Relaxed structures from a DFT study of these cases:
- Ge in place of one Nb atom 0.7 Å below the Si-terminated NbSi2(10-12) surface
- Ge in place of one Nb atom 1.2 Å below the Si-terminated NbSi2(10-12) surface
- Ge in place of one Nb atom 3.3 Å below the Si-terminated NbSi2(10-12) surface
- Ge in place of one Nb atom 4.1 Å below the Si-terminated NbSi2(10-12) surface

They can include metastable forms, forms that only their symmetry keeps from distorting, and reference structures, such as a clean host or a free molecule. Many lattices were held, and may come from another functional. Learned potentials proposed many of the starting structures, and made any amorphous part.

A slab (1 Ge, 23 Nb and 52 Si atoms), relaxed in rev-vdW-DF2 with the first 24 atoms held:
76
Lattice="9.6135 0 0 0 10.6258 0 0 0 23.9" pbc="T T F"
Si 1.15 6.619 5.537
Si 5.957 6.619 5.537
Si 3.553 10.208 5.5
Si 8.36 10.208 5.5
Si 2.403 2.51 5.987
Si 7.21 2.51 5.987
Si 3.657 5.579 6.362
Si 8.464 5.579 6.362
Nb 1.202 9.098 6.381
Nb 6.008 9.098 6.381
Nb 0 1.47 6.812
Nb 4.807 1.47 6.812
Nb 1.202 4.468 7.243
Nb 6.008 4.468 7.243
Si 3.657 7.987 7.262
Si 8.464 7.987 7.262
Si 2.403 0.43 7.637
Si 7.21 0.43 7.637
Si 3.553 3.358 8.124
Si 8.36 3.358 8.124
Si 1.15 6.947 8.087
Si 5.957 6.947 8.087
Si 0 9.874 8.573
Si 4.807 9.874 8.573
Si 1.255 2.302 8.921
Si 6.061 2.305 8.921
Nb 3.598 5.838 8.991
Nb 8.401 5.841 8.977
Nb 2.393 8.83 9.417
Nb 7.205 8.816 9.418
Nb 3.599 1.191 9.828
Nb 8.409 1.197 9.837
Si 1.25 4.711 9.825
Si 6.058 4.728 9.82
Si 0 7.808 10.247
Si 4.811 7.815 10.26
Si 1.134 0.09 10.701
Si 5.955 0.079 10.701
Si 3.558 3.692 10.654
Si 8.355 3.697 10.654
Si 2.351 6.63 11.141
Si 7.18 6.652 11.161
Nb 1.219 2.583 11.538
Nb 6.008 2.588 11.533
Si 3.64 9.688 11.566
Si 8.451 9.686 11.559
Nb 4.8 5.593 11.95
Nb 9.608 5.589 11.964
Si 3.678 1.48 12.425
Si 8.455 1.473 12.444
Nb 1.195 8.557 12.501
Nb 5.96 8.593 12.546
Si 7.201 4.524 12.776
Si 2.455 4.522 12.866
Si 1.144 0.443 13.248
Si 5.944 0.524 13.203
Si 3.488 7.458 13.263
Si 8.296 7.459 13.329
Si 9.55 3.413 13.587
Si 4.744 3.476 13.693
Nb 3.568 9.978 14.121
Nb 8.388 9.951 14.117
Si 1.118 6.413 14.208
Si 6.137 6.392 14.157
Nb 2.381 2.3 14.486
Nb 7.192 2.377 14.539
Nb 8.397 5.287 14.946
Si 1.209 9.29 15.219
Si 4.809 1.406 15.34
Si 4.724 7.895 15.317
Si 6.053 9.857 15.282
Si 0.072 1.117 15.365
Si 5.894 4.376 15.644
Ge 2.697 4.807 15.551
Si 9.043 7.739 15.669
Si 0.37 3.418 15.926

A slab (1 Ge, 23 Nb and 52 Si atoms), relaxed in rev-vdW-DF2 with the first 24 atoms held:
76
Lattice="9.6135 0 0 0 10.6258 0 0 0 23.9" pbc="T T F"
Si 1.15 6.619 5.537
Si 5.957 6.619 5.537
Si 3.553 10.208 5.5
Si 8.36 10.208 5.5
Si 2.403 2.51 5.987
Si 7.21 2.51 5.987
Si 3.657 5.579 6.362
Si 8.464 5.579 6.362
Nb 1.202 9.098 6.381
Nb 6.008 9.098 6.381
Nb 0 1.47 6.812
Nb 4.807 1.47 6.812
Nb 1.202 4.468 7.243
Nb 6.008 4.468 7.243
Si 3.657 7.987 7.262
Si 8.464 7.987 7.262
Si 2.403 0.43 7.637
Si 7.21 0.43 7.637
Si 3.553 3.358 8.124
Si 8.36 3.358 8.124
Si 1.15 6.947 8.087
Si 5.957 6.947 8.087
Si 0 9.874 8.573
Si 4.807 9.874 8.573
Si 1.255 2.302 8.921
Si 6.061 2.305 8.921
Nb 3.598 5.838 8.99
Nb 8.401 5.842 8.977
Nb 2.393 8.83 9.417
Nb 7.205 8.816 9.418
Nb 3.599 1.192 9.828
Nb 8.41 1.197 9.837
Si 1.25 4.711 9.825
Si 6.058 4.728 9.819
Si 0.001 7.808 10.247
Si 4.812 7.815 10.26
Si 1.133 0.089 10.702
Si 5.955 0.08 10.7
Si 3.559 3.692 10.653
Si 8.356 3.698 10.653
Si 2.351 6.632 11.139
Si 7.18 6.653 11.16
Nb 1.218 2.583 11.538
Nb 6.009 2.589 11.531
Si 3.639 9.687 11.567
Si 8.451 9.687 11.559
Nb 4.8 5.594 11.95
Nb 9.609 5.589 11.965
Si 3.677 1.479 12.423
Si 8.455 1.475 12.445
Nb 1.193 8.556 12.505
Nb 5.962 8.595 12.545
Si 7.203 4.526 12.775
Si 2.454 4.521 12.861
Si 1.141 0.444 13.248
Si 5.943 0.525 13.202
Si 3.485 7.457 13.265
Si 8.3 7.461 13.331
Si 9.552 3.412 13.592
Si 4.745 3.47 13.687
Nb 3.569 9.981 14.121
Nb 8.389 9.955 14.117
Si 1.13 6.399 14.212
Si 6.142 6.399 14.153
Nb 2.382 2.3 14.485
Nb 7.187 2.381 14.539
Nb 8.399 5.289 14.945
Si 1.21 9.316 15.225
Si 4.807 1.409 15.342
Si 4.728 7.902 15.313
Si 6.055 9.864 15.284
Si 0.065 1.136 15.361
Ge 2.773 4.801 15.539
Si 5.891 4.382 15.64
Si 9.061 7.743 15.663
Si 0.399 3.441 15.927

A slab (1 Ge, 23 Nb and 52 Si atoms), relaxed in rev-vdW-DF2 with the first 24 atoms held:
76
Lattice="9.6135 0 0 0 10.6258 0 0 0 23.9" pbc="T T F"
Si 1.15 6.619 5.537
Si 5.957 6.619 5.537
Si 3.553 10.208 5.5
Si 8.36 10.208 5.5
Si 2.403 2.51 5.987
Si 7.21 2.51 5.987
Si 3.657 5.579 6.362
Si 8.464 5.579 6.362
Nb 1.202 9.098 6.381
Nb 6.008 9.098 6.381
Nb 0 1.47 6.812
Nb 4.807 1.47 6.812
Nb 1.202 4.468 7.243
Nb 6.008 4.468 7.243
Si 3.657 7.987 7.262
Si 8.464 7.987 7.262
Si 2.403 0.43 7.637
Si 7.21 0.43 7.637
Si 3.553 3.358 8.124
Si 8.36 3.358 8.124
Si 1.15 6.947 8.087
Si 5.957 6.947 8.087
Si 0 9.874 8.573
Si 4.807 9.874 8.573
Si 1.254 2.305 8.92
Si 6.061 2.309 8.928
Nb 3.595 5.836 8.974
Nb 8.403 5.837 8.975
Nb 2.398 8.816 9.413
Nb 7.201 8.827 9.416
Nb 3.6 1.195 9.844
Nb 8.414 1.203 9.832
Si 1.245 4.722 9.822
Si 6.053 4.728 9.821
Si 4.795 7.799 10.233
Si 9.609 7.804 10.229
Si 1.143 0.083 10.697
Si 5.932 0.094 10.691
Si 3.538 3.682 10.706
Si 8.355 3.694 10.681
Si 7.186 6.628 11.148
Si 2.389 6.611 11.167
Nb 1.185 2.57 11.51
Nb 5.985 2.591 11.56
Si 3.657 9.709 11.579
Si 8.47 9.697 11.566
Nb -0.001 5.61 11.943
Nb 4.817 5.596 11.959
Si 8.449 1.484 12.421
Nb 1.187 8.591 12.423
Nb 6.006 8.58 12.424
Si 3.506 1.527 12.52
Si 2.376 4.552 12.819
Si 7.21 4.559 12.785
Si 5.921 0.457 13.193
Si 1.255 0.488 13.317
Si 3.538 7.442 13.309
Si 8.353 7.452 13.273
Si 4.8 3.366 13.746
Si 0.086 3.332 13.767
Nb 8.326 9.927 14.149
Si 1.205 6.48 14.214
Nb 3.597 9.924 14.206
Si 6.011 6.4 14.265
Nb 7.245 2.375 14.495
Nb 8.461 5.275 14.919
Nb 3.615 5.3 14.956
Si 1.124 8.973 15.017
Si 6.048 8.869 15.083
Si 9.514 1.326 15.296
Si 5.704 0.622 15.546
Si 5.992 4.38 15.711
Si 1.235 4.601 15.738
Si 4.019 7.679 15.727
Si 8.638 7.727 15.698
Ge 2.154 0.802 15.842

A slab (1 Ge, 23 Nb and 52 Si atoms), relaxed in rev-vdW-DF2 with the first 24 atoms held:
76
Lattice="9.6135 0 0 0 10.6258 0 0 0 23.9" pbc="T T F"
Si 1.15 6.619 5.537
Si 5.957 6.619 5.537
Si 3.553 10.208 5.5
Si 8.36 10.208 5.5
Si 2.403 2.51 5.987
Si 7.21 2.51 5.987
Si 3.657 5.579 6.362
Si 8.464 5.579 6.362
Nb 1.202 9.098 6.381
Nb 6.008 9.098 6.381
Nb 0 1.47 6.812
Nb 4.807 1.47 6.812
Nb 1.202 4.468 7.243
Nb 6.008 4.468 7.243
Si 3.657 7.987 7.262
Si 8.464 7.987 7.262
Si 2.403 0.43 7.637
Si 7.21 0.43 7.637
Si 3.553 3.358 8.124
Si 8.36 3.358 8.124
Si 1.15 6.947 8.087
Si 5.957 6.947 8.087
Si 0 9.874 8.573
Si 4.807 9.874 8.573
Si 1.258 2.302 8.939
Si 6.061 2.309 8.928
Nb 3.596 5.835 8.97
Nb 8.403 5.832 8.982
Nb 2.395 8.822 9.417
Nb 7.198 8.831 9.413
Nb 3.603 1.194 9.824
Nb 8.409 1.202 9.84
Si 1.241 4.718 9.824
Si 6.057 4.727 9.823
Si 4.802 7.8 10.226
Si 9.599 7.807 10.218
Si 1.142 0.099 10.701
Si 5.934 0.096 10.693
Si 3.552 3.686 10.699
Si 8.365 3.688 10.685
Si 2.392 6.636 11.142
Si 7.183 6.638 11.147
Nb 1.213 2.585 11.574
Nb 5.978 2.589 11.557
Si 3.659 9.687 11.579
Si 8.465 9.694 11.569
Nb 0 5.608 11.961
Nb 4.813 5.608 11.963
Si 3.599 1.463 12.431
Si 8.463 1.503 12.434
Nb 1.175 8.565 12.404
Nb 5.998 8.588 12.43
Si 2.396 4.669 12.749
Si 7.214 4.565 12.787
Si 5.952 0.452 13.228
Si 1.155 0.364 13.272
Si 3.535 7.473 13.313
Si 8.337 7.47 13.278
Si 4.926 3.445 13.742
Si 0.009 3.368 13.779
Si 1.195 6.492 14.204
Nb 3.578 9.987 14.188
Nb 8.357 9.964 14.164
Si 6.001 6.423 14.261
Nb 7.253 2.368 14.511
Ge 2.43 2.337 14.722
Nb 8.443 5.312 14.938
Nb 3.596 5.296 14.952
Si 1.215 8.991 15.053
Si 6.034 8.953 15.094
Si 9.577 1.292 15.391
Si 5.546 0.707 15.559
Si 4.055 7.698 15.714
Si 8.775 7.762 15.682
Si 6.005 4.427 15.766
Si 1.183 4.738 15.866

A slab (1 Ge, 23 Nb and 52 Si atoms), relaxed in rev-vdW-DF2 with the first 24 atoms held:
76
Lattice="9.6135 0 0 0 10.6258 0 0 0 23.9" pbc="T T F"
Si 1.15 6.619 5.537
Si 5.957 6.619 5.537
Si 3.553 10.208 5.5
Si 8.36 10.208 5.5
Si 2.403 2.51 5.987
Si 7.21 2.51 5.987
Si 3.657 5.579 6.362
Si 8.464 5.579 6.362
Nb 1.202 9.098 6.381
Nb 6.008 9.098 6.381
Nb 0 1.47 6.812
Nb 4.807 1.47 6.812
Nb 1.202 4.468 7.243
Nb 6.008 4.468 7.243
Si 3.657 7.987 7.262
Si 8.464 7.987 7.262
Si 2.403 0.43 7.637
Si 7.21 0.43 7.637
Si 3.553 3.358 8.124
Si 8.36 3.358 8.124
Si 1.15 6.947 8.087
Si 5.957 6.947 8.087
Si 0 9.874 8.573
Si 4.807 9.874 8.573
Si 1.247 2.293 8.941
Si 6.057 2.305 8.93
Nb 3.582 5.834 8.987
Nb 8.405 5.836 8.967
Nb 2.404 8.822 9.378
Nb 7.212 8.817 9.432
Nb 3.608 1.2 9.828
Si 1.249 4.714 9.83
Si 6.041 4.719 9.815
Nb 8.41 1.188 9.852
Si 4.777 7.804 10.217
Si 0.071 7.778 10.354
Si 1.149 0.048 10.681
Si 5.941 0.092 10.73
Si 3.536 3.692 10.674
Si 8.346 3.689 10.681
Si 7.18 6.619 11.132
Si 2.281 6.758 11.151
Nb 5.989 2.593 11.54
Si 3.647 9.686 11.549
Nb 1.205 2.551 11.575
Si 8.484 9.694 11.584
Nb 4.771 5.613 11.947
Nb 9.579 5.567 11.95
Si 3.671 1.457 12.436
Si 8.428 1.477 12.449
Nb 5.984 8.562 12.394
Si 2.374 4.566 12.773
Si 7.15 4.581 12.784
Si 1.115 0.384 13.18
Si 8.311 7.469 13.223
Si 5.989 0.397 13.32
Si 3.539 7.475 13.276
Si 9.595 3.391 13.725
Si 4.758 3.336 13.787
Ge 1.143 8.62 14.199
Nb 8.405 9.94 14.213
Nb 3.569 9.95 14.157
Si 1.139 6.225 14.318
Si 5.961 6.518 14.272
Nb 2.368 2.319 14.51
Nb 7.161 2.397 14.488
Nb 3.574 5.313 14.91
Nb 8.356 5.28 14.95
Si 5.997 9.015 15.059
Si 4.912 1.317 15.329
Si 9.432 1.67 15.487
Si 1.415 0.02 15.639
Si 5.924 4.436 15.676
Si 4.041 7.715 15.692
Si 8.27 7.722 15.655
Si 1.115 4.274 15.775

A slab (1 Ge, 23 Nb and 52 Si atoms), relaxed in rev-vdW-DF2 with the first 24 atoms held:
76
Lattice="9.6135 0 0 0 10.6258 0 0 0 23.9" pbc="T T F"
Si 1.15 6.619 5.537
Si 5.957 6.619 5.537
Si 3.553 10.208 5.5
Si 8.36 10.208 5.5
Si 2.403 2.51 5.987
Si 7.21 2.51 5.987
Si 3.657 5.579 6.362
Si 8.464 5.579 6.362
Nb 1.202 9.098 6.381
Nb 6.008 9.098 6.381
Nb 0 1.47 6.812
Nb 4.807 1.47 6.812
Nb 1.202 4.468 7.243
Nb 6.008 4.468 7.243
Si 3.657 7.987 7.262
Si 8.464 7.987 7.262
Si 2.403 0.43 7.637
Si 7.21 0.43 7.637
Si 3.553 3.358 8.124
Si 8.36 3.358 8.124
Si 1.15 6.947 8.087
Si 5.957 6.947 8.087
Si 0 9.874 8.573
Si 4.807 9.874 8.573
Si 1.249 2.299 8.944
Si 6.057 2.308 8.935
Nb 3.59 5.83 8.977
Nb 8.381 5.817 8.965
Nb 2.403 8.821 9.379
Nb 7.198 8.824 9.417
Nb 3.601 1.209 9.835
Si 1.238 4.714 9.846
Si 6.029 4.715 9.831
Nb 8.419 1.193 9.859
Si 0.003 7.77 10.14
Si 4.776 7.816 10.215
Si 1.182 0.093 10.715
Si 5.891 0.102 10.729
Si 3.532 3.701 10.695
Si 8.352 3.713 10.702
Si 7.155 6.614 11.14
Si 2.342 6.711 11.106
Nb 1.192 2.57 11.578
Nb 6 2.596 11.555
Si 3.637 9.71 11.573
Si 8.266 9.797 11.566
Nb 4.761 5.623 11.973
Nb 9.575 5.653 11.992
Si 3.659 1.494 12.448
Nb 5.963 8.58 12.423
Si 8.454 1.503 12.467
Ge 0.553 8.37 12.522
Si 2.345 4.582 12.799
Si 7.156 4.562 12.817
Si 5.973 0.412 13.344
Si 3.564 7.505 13.293
Si 1.215 0.38 13.412
Si 8.034 7.35 13.412
Si 4.775 3.356 13.789
Si 9.59 3.368 13.802
Nb 8.354 9.898 14.165
Nb 3.592 9.965 14.171
Si 1.135 6.363 14.45
Si 5.895 6.488 14.353
Nb 2.386 2.378 14.524
Nb 7.185 2.354 14.524
Nb 3.555 5.329 14.925
Si 1.263 8.877 14.867
Nb 8.368 5.292 14.991
Si 6.003 9 15.104
Si 4.835 1.34 15.316
Si 0.01 1.376 15.303
Si 5.927 4.386 15.701
Si 3.983 7.774 15.724
Si 8.746 7.759 15.71
Si 1.12 4.31 15.773

A slab (1 Ge, 23 Nb and 52 Si atoms), relaxed in rev-vdW-DF2 with the first 24 atoms held:
76
Lattice="9.6135 0 0 0 10.6258 0 0 0 23.9" pbc="T T F"
Si 1.15 6.619 5.537
Si 5.957 6.619 5.537
Si 3.553 10.208 5.5
Si 8.36 10.208 5.5
Si 2.403 2.51 5.987
Si 7.21 2.51 5.987
Si 3.657 5.579 6.362
Si 8.464 5.579 6.362
Nb 1.202 9.098 6.381
Nb 6.008 9.098 6.381
Nb 0 1.47 6.812
Nb 4.807 1.47 6.812
Nb 1.202 4.468 7.243
Nb 6.008 4.468 7.243
Si 3.657 7.987 7.262
Si 8.464 7.987 7.262
Si 2.403 0.43 7.637
Si 7.21 0.43 7.637
Si 3.553 3.358 8.124
Si 8.36 3.358 8.124
Si 1.15 6.947 8.087
Si 5.957 6.947 8.087
Si 0 9.874 8.573
Si 4.807 9.874 8.573
Si 1.247 2.292 8.943
Si 6.058 2.305 8.931
Nb 3.583 5.835 8.987
Nb 8.405 5.836 8.966
Nb 2.404 8.824 9.378
Nb 7.212 8.817 9.433
Nb 3.608 1.201 9.829
Nb 8.41 1.19 9.85
Si 1.251 4.712 9.83
Si 6.042 4.719 9.816
Si 4.775 7.805 10.217
Si 0.07 7.78 10.352
Si 1.143 0.042 10.693
Si 5.941 0.094 10.73
Si 3.538 3.693 10.675
Si 8.348 3.69 10.681
Si 7.182 6.622 11.132
Si 2.281 6.76 11.149
Nb 5.991 2.594 11.542
Si 3.648 9.688 11.55
Nb 1.207 2.549 11.576
Si 8.486 9.7 11.583
Nb 4.775 5.616 11.948
Nb 9.581 5.569 11.947
Si 3.67 1.459 12.434
Si 8.427 1.484 12.443
Nb 5.983 8.565 12.391
Si 2.376 4.565 12.77
Si 7.154 4.586 12.783
Si 1.121 0.382 13.216
Si 8.326 7.48 13.212
Si 5.988 0.402 13.316
Si 3.529 7.476 13.274
Si 9.6 3.396 13.731
Si 4.765 3.335 13.792
Ge 1.141 8.644 14.24
Nb 8.397 9.941 14.208
Nb 3.579 9.952 14.16
Si 1.146 6.239 14.308
Si 5.96 6.518 14.272
Nb 2.374 2.331 14.506
Nb 7.169 2.4 14.488
Nb 3.575 5.311 14.907
Nb 8.358 5.283 14.946
Si 5.991 9.008 15.051
Si 4.922 1.312 15.337
Si 9.445 1.588 15.407
Si 8.246 7.721 15.645
Si 1.492 0.024 15.73
Si 5.93 4.435 15.677
Si 4.034 7.711 15.687
Si 1.114 4.287 15.769

A slab (1 Ge, 23 Nb and 52 Si atoms), relaxed in rev-vdW-DF2 with the first 24 atoms held:
76
Lattice="9.6135 0 0 0 10.6258 0 0 0 23.9" pbc="T T F"
Si 1.15 6.619 5.537
Si 5.957 6.619 5.537
Si 3.553 10.208 5.5
Si 8.36 10.208 5.5
Si 2.403 2.51 5.987
Si 7.21 2.51 5.987
Si 3.657 5.579 6.362
Si 8.464 5.579 6.362
Nb 1.202 9.098 6.381
Nb 6.008 9.098 6.381
Nb 0 1.47 6.812
Nb 4.807 1.47 6.812
Nb 1.202 4.468 7.243
Nb 6.008 4.468 7.243
Si 3.657 7.987 7.262
Si 8.464 7.987 7.262
Si 2.403 0.43 7.637
Si 7.21 0.43 7.637
Si 3.553 3.358 8.124
Si 8.36 3.358 8.124
Si 1.15 6.947 8.087
Si 5.957 6.947 8.087
Si 0 9.874 8.573
Si 4.807 9.874 8.573
Si 6.068 2.31 8.926
Si 1.19 2.251 8.974
Nb 3.587 5.815 8.996
Nb 8.409 5.85 8.972
Nb 2.412 8.825 9.409
Nb 7.21 8.822 9.418
Nb 8.402 1.199 9.802
Si 1.216 4.738 9.837
Si 6.101 4.722 9.838
Nb 3.614 1.188 9.865
Si 0.018 7.816 10.219
Si 4.81 7.804 10.22
Si 1.143 0.106 10.649
Si 5.972 0.099 10.727
Si 3.677 3.713 10.667
Si 8.392 3.725 10.674
Si 7.215 6.635 11.156
Si 2.398 6.65 11.152
Nb 6.065 2.603 11.561
Si 3.681 9.683 11.576
Si 8.488 9.716 11.558
Ge 1.709 2.319 11.85
Nb 4.831 5.626 11.99
Nb 0.032 5.665 11.996
Si 8.469 1.511 12.377
Nb 1.218 8.628 12.406
Nb 6.023 8.571 12.404
Si 3.954 1.382 12.554
Si 7.248 4.603 12.808
Si 2.393 4.647 12.857
Si 3.57 7.482 13.287
Si 8.381 7.502 13.288
Si 6.119 0.378 13.396
Si 1.319 0.253 13.692
Si 4.89 3.417 13.791
Si 0.092 3.521 13.752
Nb 8.483 9.975 14.122
Nb 3.697 9.929 14.195
Si 1.23 6.516 14.323
Si 6.04 6.5 14.319
Nb 2.497 2.403 14.492
Nb 7.315 2.415 14.471
Nb 3.662 5.334 14.986
Nb 8.457 5.372 14.981
Si 6.115 8.924 15.038
Si 1.296 8.865 15.116
Si 4.93 1.428 15.311
Si 0.09 1.55 15.273
Si 1.227 4.446 15.746
Si 6.057 4.411 15.717
Si 3.92 7.755 15.698
Si 8.681 7.81 15.703
